Relaxed structures: amorphous SiO2/HfO2 with an oxide layer of 75% Dy and 25% Mg

Each slab has the added oxide between SiO2 below and HfO2 above. Learned potentials melted, quenched and relaxed it. DFT then relaxed only its middle, for up to 12 steps.

A slab (Dy6Hf24Mg2O107Si24), relaxed in r2SCAN:
163
Lattice="10.5 0 0 0 10.5 0 0 0 29" pbc="T T F"
O 6.786 10.088 5.32
O 1.712 0.873 5.448
O 9.535 0.22 5.525
O 4.285 0.281 5.513
O 4.627 8.132 5.579
O 4.343 5.45 5.827
O 7.779 2.079 5.879
O 3.583 2.873 5.872
O 2.183 6.984 5.895
Si 5.308 9.598 5.931
Si 8.001 0.454 6.058
Si 3.167 1.306 6.081
O 9.868 6.897 6.204
Si 0.483 0.132 6.26
Si 3.774 6.914 6.291
O 8.024 4.979 6.471
O 0.832 9.074 6.533
Si 4.42 4.039 6.655
Si 0.841 7.464 6.683
Si 7.532 3.424 6.803
O 5.934 3.531 6.861
Si 8.569 6.41 7.094
O 7.524 7.674 7.336
O 5.565 9.463 7.528
O 7.997 10.326 7.587
O 0.487 0.898 7.707
O 3.092 1.121 7.686
O 3.866 6.94 7.935
Si 7.041 9.083 8.089
O 8.294 2.97 8.155
O 3.903 4.361 8.169
O 1.005 6.893 8.206
O 9.058 6.115 8.604
Si 1.804 0.98 8.651
Si 3.947 5.738 9.042
Si 10.368 6.767 9.359
O 1.88 10.006 9.384
Si 8.121 3.04 9.75
O 7.161 9.001 9.701
O 1.503 2.073 9.81
O 10.292 8.294 9.902
O 2.664 5.765 10.073
O 7.02 1.92 10.198
O 5.002 5.547 10.27
O 7.547 4.434 10.398
Si 0.711 9.528 10.424
O 10.166 0.289 10.52
O 9.555 2.825 10.473
O 0.072 5.837 10.668
Si 0.237 1.785 10.83
Si 3.654 5.336 11.314
Si 7.187 9.077 11.319
Si 6.766 1.621 11.773
O 5.912 8.184 11.796
O 7.276 0.076 11.937
O 1.352 9.316 11.886
O 3.403 3.975 12.034
Si 7.485 4.509 12.015
O 8.445 8.323 12.024
Si 10.328 5.689 12.236
O 5.297 1.611 12.366
O 0.689 1.807 12.38
O 3.88 6.56 12.364
O 7.42 2.95 12.546
O 8.836 5.173 12.578
O 6.379 5.543 12.686
Si 5.418 6.925 12.68
O 0.84 4.83 13.112
O 10.401 7.084 13.119
O 3.051 1.034 13.164
Si 9.279 8.234 13.391
Hf 1.392 10.493 13.505
Dy 2.156 3.156 13.559
Si 4.526 1.373 13.771
O 9.975 9.614 13.912
O 5.424 7.312 14.234
O 4.175 2.721 14.601
O 5.189 0.241 14.702
O 8.47 7.811 14.757
O 0.858 1.458 15.067
O 2.423 9.736 15.054
Dy 0.298 5.673 15.223
O 9.188 4.198 15.419
Dy 6.982 6.139 15.387
Dy 4.519 8.93 15.502
O 1.976 4.306 15.714
O 0.435 7.753 15.888
O 8.706 0.673 15.975
Hf 9.714 2.378 15.984
Hf 9.658 9.321 16.01
Mg 4.09 3.903 16.088
O 5.956 4.513 16.403
O 6.019 7.608 16.606
Dy 2.114 0.726 16.859
O 0.586 2.461 17.526
O 0.375 5.724 17.549
O 3.373 9.301 17.49
O 0.524 9.838 17.467
O 3.293 2.73 17.558
O 8.537 2.599 17.721
O 3.104 5.852 17.669
O 7.98 6.001 17.736
Dy 1.653 7.72 17.715
O 8.55 9.192 17.709
Mg 7.372 0.74 17.912
Hf 1.715 4.218 17.943
Hf 7.027 4.006 18.056
O 6.032 2.174 18.312
Hf 7.011 7.956 18.272
O 6.038 9.807 18.387
Hf 9.561 5.948 19.22
Hf 4.36 2.573 19.273
O 5.478 4.467 19.251
O 0.192 7.736 19.291
Hf 4.312 9.365 19.278
Hf 9.824 2.389 19.368
Hf 4.165 5.993 19.363
O 5.455 7.521 19.432
Hf 9.863 9.635 19.358
O 0.312 4.189 19.492
O 3.515 0.729 19.624
O 0.457 0.768 19.648
O 8.385 0.681 19.686
O 2.966 4.192 19.742
O 2.966 7.74 19.748
O 8.258 4.239 19.761
O 8.262 7.614 19.846
O 4.203 2.46 21.427
O 9.454 2.456 21.423
O 4.203 5.959 21.426
O 9.452 5.955 21.424
O 4.203 9.457 21.426
O 9.452 9.455 21.424
O 1.674 2.456 21.622
O 6.925 2.455 21.621
O 1.675 5.958 21.621
O 6.924 5.955 21.619
O 1.675 9.458 21.622
O 6.924 9.456 21.619
Hf 2.787 0.707 21.91
Hf 8.037 0.706 21.906
Hf 2.788 4.209 21.91
Hf 8.038 4.206 21.906
Hf 2.789 7.708 21.909
Hf 8.037 7.706 21.907
Hf 0.2 2.455 23.01
Hf 5.452 2.456 23.011
Hf 0.2 5.955 23.009
Hf 5.451 5.955 23.01
Hf 0.201 9.455 23.01
Hf 5.451 9.455 23.011
O 1.346 0.705 23.434
O 4.154 0.709 23.384
O 6.596 0.706 23.432
O 9.403 0.709 23.381
O 1.344 4.206 23.432
O 4.154 4.213 23.386
O 6.596 4.205 23.432
O 9.404 4.207 23.382
O 1.346 7.706 23.434
O 4.154 7.709 23.385
O 6.597 7.705 23.43
O 9.403 7.707 23.381

A slab (Dy6Hf24Mg2O107Si24), relaxed in r2SCAN:
163
Lattice="10.5 0 0 0 10.5 0 0 0 29" pbc="T T F"
O 10.209 9.089 5.302
O 7.659 10.104 5.292
O 9.969 1.146 5.389
O 5.818 1.536 5.407
O 5.078 9.391 5.367
O 4.571 6.675 5.483
O 2.568 8.235 5.502
O 1.618 2.688 5.652
Si 9.177 10.267 5.822
Si 6.171 0 5.868
O 4.926 4.071 5.853
O 2.42 5.132 5.893
O 7.561 3.459 6.041
Si 4.148 8.184 5.956
Si 1.2 8.951 6.016
O 1.77 10.483 6.028
Si 0.911 1.338 6.158
Si 6.017 2.934 6.246
Si 4.015 5.354 6.271
Si 1.333 4.062 6.487
O 10.188 4.301 6.493
Si 8.727 3.839 7.131
O 0.701 8.116 7.32
O 6.209 0.022 7.498
O 9.097 10.41 7.462
O 4.386 8.223 7.579
O 0.667 1.459 7.758
O 5.759 2.565 7.817
O 4.184 5.686 7.88
O 1.819 3.884 8.008
O 8.077 5.046 7.992
O 8.884 2.545 8.104
Si 9.695 1.157 8.348
Si 5.887 1.155 8.607
Si 4.749 7.035 8.639
O 6.361 6.863 8.849
Si 0.97 7.788 8.855
O 1.56 6.302 8.965
Si 7.357 5.683 9.268
Si 1.639 4.724 9.407
O 10.069 7.96 9.549
O 2.043 8.792 9.544
O 4.598 0.874 9.615
O 7.067 1.22 9.752
O 9.777 0.594 9.85
O 0.157 4.479 10.134
O 6.727 4.451 10.077
O 4.186 7.316 10.123
O 2.834 4.477 10.416
O 8.191 6.492 10.38
Si 3.01 8.318 10.739
Si 9.282 7.532 10.865
Si 4.333 0.58 11.212
Si 9.577 10.44 11.332
Si 7.053 1.351 11.374
O 8.839 8.959 11.444
O 3.674 9.608 11.398
Si 10.151 4.84 11.646
Si 7.008 4.318 11.698
O 2.426 7.347 11.849
Dy 3.887 5.549 11.892
O 10.176 6.548 11.854
O 5.843 0.365 11.951
O 8.441 0.893 12.035
O 6.619 2.762 11.98
O 8.631 4.378 11.964
O 3.458 1.524 12.141
O 0.458 10.403 12.095
O 5.966 5.286 12.393
O 0.708 4.327 12.709
Dy 1.953 0.558 13.404
Dy 1.115 7.162 13.647
O 2.929 5.46 13.804
Mg 6.022 10.312 14.041
O 9.921 8.269 14.297
O 2.135 8.977 14.277
O 1.017 2.17 14.49
Hf 1.7 4.106 14.491
O 4.747 8.915 14.494
O 7.316 8.993 14.546
O 7.36 5.901 14.975
O 0.435 5.503 15.103
Si 8.799 8.94 15.188
Si 3.372 9.131 15.313
O 5.845 0.999 15.602
O 3.184 0.247 15.682
Dy 6.087 7.456 15.699
O 9.028 10.447 15.813
Hf 9.005 5.626 15.874
Dy 10.05 1.889 16.117
O 3.033 3.397 16.061
O 8.87 3.672 16.178
O 8.541 7.809 16.4
O 3.453 7.991 16.469
Hf 4.316 1.639 16.63
Dy 7.389 0.425 17.406
O 6.344 2.443 17.741
O 0.917 2.582 17.657
O 6.284 6.324 17.725
O 6.348 8.947 17.674
O 1.12 5.734 17.843
O 1.118 8.84 17.805
O 8.82 5.734 17.91
Hf 2.351 4.001 17.964
Mg 7.976 3.681 18.078
O 8.993 1.746 18.17
Hf 2.392 7.367 18.159
O 4.574 0.401 18.256
O 3.634 5.519 18.372
Hf 7.931 7.624 18.382
O 3.718 2.705 18.573
O 8.774 9.512 18.585
O 4.008 7.835 19.331
Hf 10.455 2.308 19.433
Hf 5.274 5.971 19.359
Hf 0.044 9.16 19.42
Hf 5.289 9.342 19.354
Hf 5.408 2.245 19.462
Hf 10.306 5.635 19.461
O 9.235 3.937 19.651
O 6.205 4.12 19.843
O 9.345 7.387 19.781
O 0.851 0.505 19.912
O 6.482 0.523 19.925
O 1.33 3.985 19.871
O 1.337 7.436 19.957
O 6.529 7.613 19.962
O 0.037 2.276 21.58
O 5.287 2.279 21.584
O 0.042 5.779 21.582
O 5.29 5.777 21.583
O 0.04 9.281 21.583
O 5.29 9.28 21.584
O 2.565 2.278 21.782
O 7.816 2.277 21.779
O 2.569 5.777 21.781
O 7.818 5.778 21.777
O 2.568 9.278 21.78
O 7.817 9.278 21.787
Hf 1.454 0.527 22.066
Hf 6.705 0.528 22.069
Hf 1.455 4.028 22.067
Hf 6.704 4.027 22.066
Hf 1.456 7.527 22.066
Hf 6.706 7.527 22.068
Hf 4.04 2.277 23.171
Hf 9.291 2.276 23.167
Hf 4.042 5.776 23.17
Hf 9.291 5.776 23.168
Hf 4.042 9.278 23.169
Hf 9.294 9.276 23.171
O 0.09 0.528 23.54
O 5.338 0.529 23.542
O 0.087 4.027 23.538
O 5.337 4.026 23.54
O 0.089 7.529 23.539
O 5.339 7.526 23.541
O 2.897 0.528 23.593
O 8.148 0.529 23.595
O 2.895 4.028 23.595
O 8.146 4.028 23.59
O 2.898 7.528 23.592
O 8.148 7.525 23.594

A slab (Dy6Hf24Mg2O107Si24), relaxed in r2SCAN:
163
Lattice="10.5 0 0 0 10.5 0 0 0 30" pbc="T T F"
O 7.376 3.233 5.475
O 6.539 0.26 5.883
Si 7.037 1.801 6.26
O 9.09 5.178 6.375
O 6.461 5.6 6.429
Si 7.638 4.477 6.516
O 8.537 1.467 6.788
O 10.352 9.984 6.845
O 4.227 7.091 6.889
O 6.605 8.215 6.948
O 5.668 2.308 7
O 0.634 2.072 7.068
O 10.481 7.232 7.103
Si 6.073 9.755 7.1
O 4.453 9.65 7.237
Si 5.798 6.813 7.258
Si 9.944 0.983 7.375
O 2.06 8.692 7.37
O 3.15 3.108 7.465
O 0.946 4.693 7.477
Si 10.15 5.696 7.501
Si 0.469 8.68 7.62
Si 3.575 8.362 7.707
Si 1.544 3.213 7.806
O 7.687 3.846 8.014
Si 4.573 2.698 8.126
O 6.627 10.364 8.515
O 5.784 6.479 8.866
O 9.738 0.863 8.975
O 5.279 3.87 9.041
O 9.519 5.755 8.994
O 4.537 1.378 9.082
O 0.088 8.867 9.202
O 3.736 7.984 9.296
O 1.504 2.949 9.394
Si 6.876 3.673 9.398
Si 5.978 0.838 9.647
O 6.996 2.115 9.797
Si 9.615 9.989 9.881
O 8.258 9.082 10.037
Si 4.876 7.109 10.062
O 7.634 4.554 10.487
Si 9.058 5.323 10.461
Si 1.149 3.484 10.912
O 6.085 7.777 10.911
O 6.044 0.207 11.135
O 10.283 4.424 11.055
O 3.998 6.244 11.081
Si 7.674 8.001 11.078
O 8.673 6.708 11.238
O 9.843 0.055 11.382
O 2.359 4.336 11.569
O 1.847 9.966 11.668
O 0.951 2.151 11.767
Si 0.775 0.578 12.075
Si 3.201 5.529 12.297
O 7.694 8.679 12.555
Hf 6.987 0.281 12.928
O 2.201 6.462 13.194
O 4.364 5.095 13.34
Dy 1.435 8.565 13.285
O 7.166 4.762 13.42
O 6.995 2.086 13.546
O 0.562 0.344 13.652
O 9.911 7.801 13.699
Si 8.58 8.655 13.998
O 5.756 9.844 14.153
O 8.521 10.23 14.22
Si 6.959 3.477 14.366
Dy 8.742 5.739 14.482
O 3.636 0.88 14.694
Si 4.605 4.885 14.945
O 7.713 7.705 15.01
O 5.469 3.499 15.124
Mg 1.684 5.638 15.115
Mg 5.79 7.863 15.095
O 1.535 9.053 15.339
Si 4.731 10.414 15.321
O 10.448 4.956 15.352
O 8.09 3.718 15.492
O 3.178 4.481 15.556
Hf 0.792 0.484 15.654
O 1.255 2.393 15.749
O 5.357 6.07 15.774
O 4.321 8.898 15.847
Dy 3.419 2.358 16.298
O 5.419 0.697 16.585
Dy 9.925 3.263 16.647
O 1.933 6.769 16.63
O 9.703 0.82 16.784
O 2.349 0.343 16.977
Hf 2.615 8.544 16.99
O 8.017 2.45 18.212
Dy 5.602 5.828 18.301
O 3.857 7.185 18.318
O 0.603 3.944 18.408
O 4.013 4.37 18.365
O 1.19 9.095 18.432
O 3.886 1.799 18.505
O 7.404 10.037 18.535
Hf 5.58 0.553 18.64
O 7.922 5.306 18.612
Dy 2.113 5.658 18.573
O 4.013 9.692 18.63
Hf 9.077 0.815 18.748
O 0.047 6.541 18.872
Hf 2.307 0.492 19.049
O 0.515 1.325 18.951
Si 9.166 5.936 19.462
O 5.947 7.446 19.786
O 5.952 2.096 19.917
Hf 7.573 3.391 19.964
Hf 4.057 3.26 20.053
Hf 0.539 8.247 20.109
Hf 4.005 8.283 20.093
Hf 0.629 3.006 20.168
Hf 7.42 8.767 20.154
O 2.244 7.212 20.3
O 8.828 7.301 20.28
O 9.159 2.144 20.405
O 5.788 4.596 20.416
O 9.34 9.818 20.374
O 2.399 1.986 20.465
O 2.3 4.476 20.539
O 9.377 4.707 20.539
O 2.282 9.721 20.631
O 5.709 9.91 20.55
O 0.538 3.45 22.212
O 4.032 3.451 22.21
O 7.535 3.456 22.206
O 0.532 8.702 22.208
O 4.041 8.703 22.206
O 7.531 8.704 22.209
O 0.534 0.727 22.408
O 4.037 0.727 22.402
O 7.535 0.732 22.393
O 0.537 5.976 22.404
O 4.035 5.978 22.4
O 7.534 5.979 22.401
Hf 2.285 4.862 22.696
Hf 5.784 4.863 22.691
Hf 9.284 4.865 22.691
Hf 2.284 10.114 22.691
Hf 5.787 10.111 22.691
Hf 9.282 10.114 22.692
Hf 0.534 2.199 23.796
Hf 4.037 2.196 23.793
Hf 7.534 2.198 23.788
Hf 0.535 7.448 23.792
Hf 4.036 7.448 23.791
Hf 7.534 7.448 23.793
O 2.286 1.049 24.219
O 5.789 1.047 24.216
O 9.28 1.05 24.219
O 2.284 3.489 24.17
O 5.783 3.488 24.162
O 9.283 3.491 24.163
O 2.286 6.3 24.219
O 5.783 6.297 24.218
O 9.284 6.3 24.217
O 2.285 8.741 24.16
O 5.784 8.74 24.167
O 9.28 8.741 24.164

A slab (Dy6Hf24Mg2O107Si24), relaxed in r2SCAN:
163
Lattice="10.5 0 0 0 10.5 0 0 0 29" pbc="T T F"
O 6.931 1.698 5.204
O 6.355 4.455 5.434
O 7.755 9.486 5.428
O 8.863 3.273 5.553
O 6.727 7.056 5.704
Si 7.271 3.165 5.848
O 9.401 7.14 5.791
Si 6.895 0.259 6.006
O 0.881 2.665 6.041
O 5.298 10.439 6.008
O 4.234 6.1 6.118
Si 8.002 7.991 6.09
Si 5.842 5.8 6.249
O 1.516 6.285 6.257
O 3.029 1.208 6.626
O 3.01 3.944 6.649
Si 10.006 3.238 6.691
Si 2.876 5.554 6.842
Si 10.464 6.344 6.797
Si 2.219 2.569 6.96
O 10.113 4.796 7.136
Si 4.367 0.51 7.212
O 7.133 3.147 7.461
O 7.339 0.576 7.565
O 8.03 8.326 7.675
O 6.109 5.636 7.836
O 9.803 2.257 8.009
O 5.075 1.674 8.114
O 10.271 7.116 8.221
O 4.183 9.731 8.174
Si 6.678 1.872 8.331
O 2.779 5.827 8.442
O 1.797 2.549 8.54
Si 8.895 7.682 8.88
O 5.51 7.924 8.905
Si 0.398 2.056 9.19
Si 6.29 6.564 9.154
O 0.305 0.463 9.375
Si 4.177 8.687 9.458
O 7.867 6.698 9.597
O 7.311 1.983 9.787
Si 2.43 6.025 10.006
O 3.02 7.598 9.998
O 9.461 8.679 10.075
O 0.878 5.511 10.463
O 0.278 2.895 10.579
O 5.694 6.11 10.557
Si 0.055 9.918 10.569
O 8.623 4.202 10.656
O 4.501 9.539 10.788
O 3.399 5.025 10.914
Si 7.433 3.102 10.953
O 5.872 3.646 10.989
Si 10.256 4.362 11.14
O 1.413 9.474 11.239
Si 4.962 4.929 11.326
O 9.699 0.034 11.81
O 6.828 9.49 12.021
Si 5.262 9.357 12.199
O 7.69 2.294 12.323
Dy 8.616 8.531 12.315
O 10.121 4.603 12.716
O 5.188 5.287 12.913
O 4.902 7.906 12.908
Dy 1.046 0.117 13.141
O 4.692 10.448 13.238
Si 5.808 6.722 13.524
O 7.387 6.99 13.462
O 2.742 1.696 13.579
O 5.367 2.497 13.701
O 10.285 8.835 13.725
Si 7.044 2.317 13.81
Si 4.242 1.29 14.015
O 7.441 3.758 14.457
O 7.37 1.046 14.716
Hf 9.48 4.689 14.741
O 1.76 7.279 14.733
Mg 5.357 4.279 14.819
O 0.378 1.092 14.962
O 9.658 6.692 15.025
Si 0.296 7.882 14.957
O 5.52 6.336 15.088
O 0.551 3.999 15.436
O 4.284 1.057 15.589
Dy 1.986 2.457 15.655
Mg 5.69 10.136 15.949
Dy 9.106 0.404 15.963
O 3.753 4.24 16.012
Dy 3.372 6.762 15.967
Dy 7.572 6.938 16.128
O 0.217 8.927 16.191
O 7.539 9.175 16.192
O 4.3 8.668 16.297
O 8.431 4.883 16.559
O 8.902 2.118 17.556
O 2.542 2.428 17.779
O 5.911 2.382 17.807
O 5.903 4.884 17.774
O 2.317 7.502 17.844
O 6.201 7.493 17.862
O 9.121 7.547 17.913
O 2.261 10.152 17.911
Hf 4.236 3.599 17.963
Hf 7.586 3.66 18.011
O 5.789 10.136 17.986
O 9.339 10.138 18.027
Hf 0.587 9.026 18.207
Hf 3.963 9.1 18.247
Hf 7.575 9.069 18.387
O 3.828 5.274 19.062
O 0.562 5.325 19.152
Hf 2.228 1.238 19.411
Hf 9.379 1.262 19.425
O 7.767 5.213 19.389
Hf 5.881 6.288 19.356
Hf 5.811 1.143 19.466
Hf 2.193 6.334 19.499
Hf 9.398 6.361 19.482
O 0.573 0.007 19.652
O 4.02 0.114 19.675
O 7.574 0.076 19.749
O 4.171 7.743 19.814
O 0.546 2.474 19.908
O 4.183 2.638 19.858
O 7.63 2.612 19.859
O 0.581 7.804 19.883
O 7.552 7.743 19.968
O 2.342 1.406 21.549
O 5.845 1.407 21.548
O 9.341 1.401 21.546
O 2.337 6.655 21.547
O 5.843 6.658 21.544
O 9.346 6.651 21.544
O 2.343 3.932 21.737
O 5.842 3.933 21.735
O 9.342 3.927 21.741
O 2.343 9.182 21.738
O 5.842 9.184 21.736
O 9.344 9.178 21.737
Hf 0.593 2.813 22.029
Hf 4.092 2.816 22.03
Hf 7.591 2.814 22.031
Hf 0.592 8.062 22.031
Hf 4.091 8.067 22.027
Hf 7.592 8.065 22.025
Hf 2.343 0.149 23.13
Hf 5.843 0.15 23.129
Hf 9.343 0.147 23.129
Hf 2.342 5.399 23.128
Hf 5.843 5.4 23.126
Hf 9.343 5.398 23.129
O 0.59 1.438 23.501
O 4.093 1.441 23.5
O 7.593 1.44 23.505
O 0.59 6.689 23.505
O 4.091 6.691 23.497
O 7.592 6.692 23.497
O 0.594 4.248 23.555
O 4.093 4.25 23.555
O 7.59 4.251 23.555
O 0.593 9.498 23.557
O 4.094 9.499 23.557
O 7.591 9.499 23.552

A slab (Dy6Hf24Mg2O107Si24), relaxed in r2SCAN:
163
Lattice="10.5 0 0 0 10.5 0 0 0 29" pbc="T T F"
O 0.493 5.216 5.181
O 2.573 7.153 5.369
O 10.473 7.84 5.624
O 10.097 2.412 5.785
Si 1.056 6.641 5.807
O 5.292 7.533 5.889
O 3.752 9.564 5.921
O 7.954 8.522 6.035
Si 0.107 3.94 6.173
O 7.368 5.939 6.249
Si 3.743 7.962 6.221
O 5.491 1.182 6.388
Si 6.806 7.455 6.505
O 10.063 10.273 6.511
Si 9.496 8.738 6.577
O 2.925 1.389 6.66
Si 4.159 0.345 6.814
O 8.011 1.134 6.921
Si 9.605 1.288 6.893
O 1.523 3.655 6.878
O 6.892 3.44 7.042
O 9.396 4.462 7.111
Si 6.64 1.864 7.319
Si 7.82 4.749 7.275
O 1.114 6.364 7.399
Si 2.595 2.684 7.551
O 3.295 7.754 7.786
O 3.906 3.559 7.87
O 6.683 7.696 8.117
O 9.544 8.254 8.138
O 5.128 5.672 8.338
O 4.412 10.347 8.35
O 10.08 1.79 8.387
Si 2.109 6.927 8.531
O 7.615 5.301 8.793
O 6.284 1.548 8.884
O 2.072 2.208 8.987
Si 4.027 4.717 8.991
Si 6.416 6.373 9.001
O 2.716 5.605 9.281
O 1.285 7.879 9.508
Si 5.208 0.549 9.55
Si 0.631 1.818 9.579
Si 10.141 7.745 9.58
O 9.716 6.302 10.026
O 0.858 0.359 10.2
O 4.07 1.396 10.354
O 4.603 4.031 10.355
O 6.361 6.747 10.584
O 5.982 10.227 10.71
O 10.483 2.738 10.766
O 9.756 8.819 10.761
Si 4.438 2.716 11.264
Si 0.158 9.978 11.385
Dy 9.089 5.043 11.631
O 5.843 2.126 11.963
O 9.574 0.5 12.147
Si 5.869 0.406 12.202
Si 6.134 6.334 12.182
Si 10.063 2.104 12.278
O 3.298 2.735 12.354
O 6.99 4.964 12.387
O 1.389 9.739 12.371
O 4.563 6.32 12.486
Hf 2.558 0.855 12.724
O 8.851 3.042 12.684
O 4.465 10.485 12.875
O 0.906 1.987 13.117
O 10.151 5.898 13.169
O 7.021 0.215 13.252
O 6.841 7.395 13.284
Dy 6.791 3.032 13.876
O 1.945 6.997 14.001
Hf 3.759 6.221 14.325
Si 0.362 6.789 14.3
Dy 8.806 10.2 14.406
O 4.987 4.573 14.54
O 2.815 0.632 14.619
O 9.909 8.144 14.599
Si 6.557 7.573 14.901
O 4.915 7.708 15.039
O 8.265 1.845 15.081
O 5.337 1.905 15.159
Dy 4.946 10.348 15.355
O 0.194 0.457 15.497
O 7.085 9.038 15.486
Si 1.748 0.666 15.849
O 0.258 6.054 15.81
O 7.233 6.412 15.841
Dy 4.154 3.444 16.118
O 2.91 5.374 16.079
Mg 9.298 7.312 16.292
O 1.958 2.223 16.381
Dy 9.519 1.997 16.69
O 2.55 10.008 16.685
O 5.557 0.118 17.55
Hf 1.6 5.865 17.493
O 8.604 0.155 17.571
O 5.574 4.361 17.619
O 0.294 4.001 17.775
O 0.3 7.697 17.788
Hf 6.688 6.093 17.931
O 8.231 7.649 17.874
O 5.692 7.759 17.947
Hf 7.083 9.347 18.149
O 0.716 0.736 18.177
O 2.77 7.316 18.346
Hf 1.827 9.11 18.333
Hf 1.758 2.603 18.397
O 3.685 2.143 18.541
O 2.764 4.445 18.657
O 8.817 2.389 18.905
O 8.318 5.554 19.112
Hf 9.606 0.506 19.415
Hf 4.748 0.59 19.368
Hf 4.655 4.02 19.4
Hf 9.602 7.566 19.441
Hf 9.646 4.13 19.5
Mg 4.417 7.808 19.501
O 3.307 9.699 19.473
O 8.474 9.337 19.733
O 5.575 5.818 19.803
O 0.373 5.889 19.847
O 0.474 9.267 19.899
O 5.934 9.5 19.906
O 5.738 2.382 19.964
O 0.62 2.509 20.024
O 4.563 0.638 21.569
O 9.814 0.635 21.565
O 4.563 4.141 21.571
O 9.815 4.136 21.561
O 4.563 7.637 21.572
O 9.812 7.635 21.562
O 1.843 0.634 21.768
O 7.093 0.634 21.755
O 1.845 4.133 21.765
O 7.094 4.134 21.756
O 1.844 7.636 21.767
O 7.09 7.632 21.763
Hf 5.978 2.383 22.046
Hf 0.731 5.884 22.047
Hf 0.73 9.383 22.05
Hf 5.978 9.384 22.049
Hf 0.731 2.384 22.05
Hf 5.976 5.882 22.054
Hf 8.564 0.632 23.147
Hf 8.566 4.131 23.146
Hf 8.567 7.63 23.148
Hf 3.317 0.634 23.157
Hf 3.316 4.134 23.158
Hf 3.316 7.634 23.159
O 4.613 2.387 23.523
O 9.862 2.386 23.521
O 4.613 5.885 23.533
O 9.862 5.881 23.518
O 4.615 9.386 23.527
O 9.863 9.38 23.521
O 2.171 2.384 23.582
O 7.42 2.381 23.57
O 2.17 5.885 23.578
O 7.421 5.88 23.576
O 2.172 9.385 23.581
O 7.422 9.385 23.571

A slab (Dy6Hf24Mg2O107Si24), relaxed in r2SCAN:
163
Lattice="10.5 0 0 0 10.5 0 0 0 29" pbc="T T F"
O 1.396 0.926 5.414
O 4.021 1.155 5.456
O 2.792 8.955 5.461
O 6.609 2.054 5.61
O 0.823 3.657 5.72
Si 2.76 0.124 5.875
O 9.337 1.757 5.862
O 4.261 6.503 5.911
O 4.731 3.863 5.984
Si 0.438 2.083 6.104
Si 5.057 2.26 6.142
O 1.676 6.366 6.309
Si 2.963 7.455 6.292
O 9.622 5.495 6.521
Si 7.914 2.068 6.615
Si 0.707 5.04 6.658
Si 5.08 5.308 6.709
O 6.716 5.609 6.722
O 8.079 3.522 7.319
Si 8.201 5.135 7.291
O 2.84 0.066 7.494
O 0.707 1.94 7.686
O 7.493 1.018 7.805
O 5.08 1.998 7.755
O 3.342 8.028 7.769
O 5.368 9.921 8.068
O 1.086 4.467 8.17
O 4.499 5.243 8.239
Si 3.788 9.513 8.262
Si 6.01 0.874 8.484
O 8.447 5.785 8.748
Si 0.792 3.009 8.889
O 9.859 2.949 9.617
Si 4.254 5.323 9.838
O 3.61 9.377 9.882
O 8.767 0.467 10.029
O 5.744 1.236 10.029
O 1.816 2.479 10.064
Si 8.734 6.551 10.139
O 8.798 8.227 10.063
O 5.162 4.02 10.313
O 4.665 6.9 10.347
Si 8.836 2.054 10.44
O 7.52 2.955 10.408
O 2.774 5.213 10.375
Si 5.948 2.695 10.762
O 10.06 6.058 10.831
O 7.342 6.184 10.933
Si 8.686 9.59 10.913
Si 3.894 8.191 10.963
Si 2.115 2.415 11.682
O 7.246 9.62 11.666
O 2.518 7.988 11.811
Dy 1.421 5.93 11.854
O 9.28 1.928 12.037
O 3.642 2.061 12.017
O 9.845 9.812 12.073
O 4.774 8.9 12.23
O 1.32 0.98 12.369
O 6.004 2.412 12.361
O 1.488 3.673 12.448
Si 6.773 5.955 12.39
O 5.287 5.368 12.568
Si 10.22 0.764 12.744
Si 6.32 8.992 12.815
O 6.806 7.426 13.117
O 7.796 5.001 13.236
Dy 2.608 9.63 13.418
Si 4.709 2.106 13.457
O 10.318 6.476 13.666
O 2.833 5.725 13.812
Si 4.338 5.101 13.883
O 3.958 0.709 14.098
Dy 8.052 2.543 14.072
O 4.067 3.521 14.078
Si 9.19 5.384 14.095
O 9.842 3.942 14.169
O 9.852 0.936 14.281
O 6.456 9.597 14.273
Mg 1.357 4.119 14.394
O 5.987 2.034 14.638
O 1.603 8.4 14.963
O 5.061 5.898 15.102
O 8.632 6.05 15.46
Dy 6.747 7.514 15.479
Hf 10.414 7.376 15.709
Dy 5.404 0.408 15.909
O 1.321 2.889 15.892
Dy 3.157 6.893 15.938
O 8.726 8.552 15.94
O 1.215 5.738 16.095
O 4.772 8.531 16.057
Mg 10.293 1.548 16.19
O 8.566 2.588 16.18
O 9.812 0.027 17.545
O 6.036 2.073 17.48
Hf 1.4 4.018 17.457
O 3.85 0.058 17.573
O 3.431 5.08 17.559
O 9.944 4.898 17.747
O 6.68 7.526 17.668
O 6.688 10.037 17.703
O 10.322 7.626 17.785
Hf 8.401 3.585 17.862
O 6.656 4.688 17.877
Hf 8.55 8.92 17.946
O 3.072 7.73 18.044
Hf 4.892 8.774 18.12
O 0.1 2.556 18.236
Hf 4.85 3.532 18.212
O 2.894 2.712 18.308
Hf 3.259 0.961 19.245
Hf 6.583 0.979 19.217
Hf 10.021 6.212 19.25
Hf 10.071 0.966 19.276
O 8.232 2.169 19.257
Hf 3.332 6.221 19.297
Hf 6.741 6.241 19.28
O 8.413 7.471 19.469
O 1.443 5.34 19.583
O 5.036 7.378 19.612
O 1.432 0.134 19.713
O 4.962 2.197 19.72
O 8.416 10.171 19.743
O 4.908 4.894 19.767
O 8.426 4.947 19.778
O 4.928 10.12 19.788
O 3.184 0.901 21.423
O 6.674 0.901 21.424
O 10.174 0.901 21.421
O 3.182 6.15 21.422
O 6.676 6.151 21.422
O 10.179 6.152 21.421
O 3.181 3.62 21.612
O 6.683 3.621 21.614
O 10.179 3.621 21.61
O 3.178 8.871 21.622
O 6.672 8.87 21.623
O 10.174 8.872 21.625
Hf 1.43 4.735 21.899
Hf 4.931 4.738 21.899
Hf 8.43 4.736 21.901
Hf 1.426 9.983 21.905
Hf 4.926 9.988 21.911
Hf 8.423 9.984 21.908
Hf 3.178 2.149 23.006
Hf 6.678 2.15 23.008
Hf 10.177 2.148 23.004
Hf 3.177 7.396 23.01
Hf 6.673 7.395 23.012
Hf 10.175 7.395 23.011
O 1.427 0.849 23.378
O 8.424 0.85 23.38
O 4.927 0.853 23.387
O 1.427 3.291 23.424
O 4.929 3.295 23.425
O 8.431 3.293 23.43
O 1.426 6.096 23.377
O 4.927 6.098 23.381
O 8.427 6.098 23.379
O 1.426 8.539 23.433
O 4.923 8.542 23.439
O 8.422 8.539 23.435
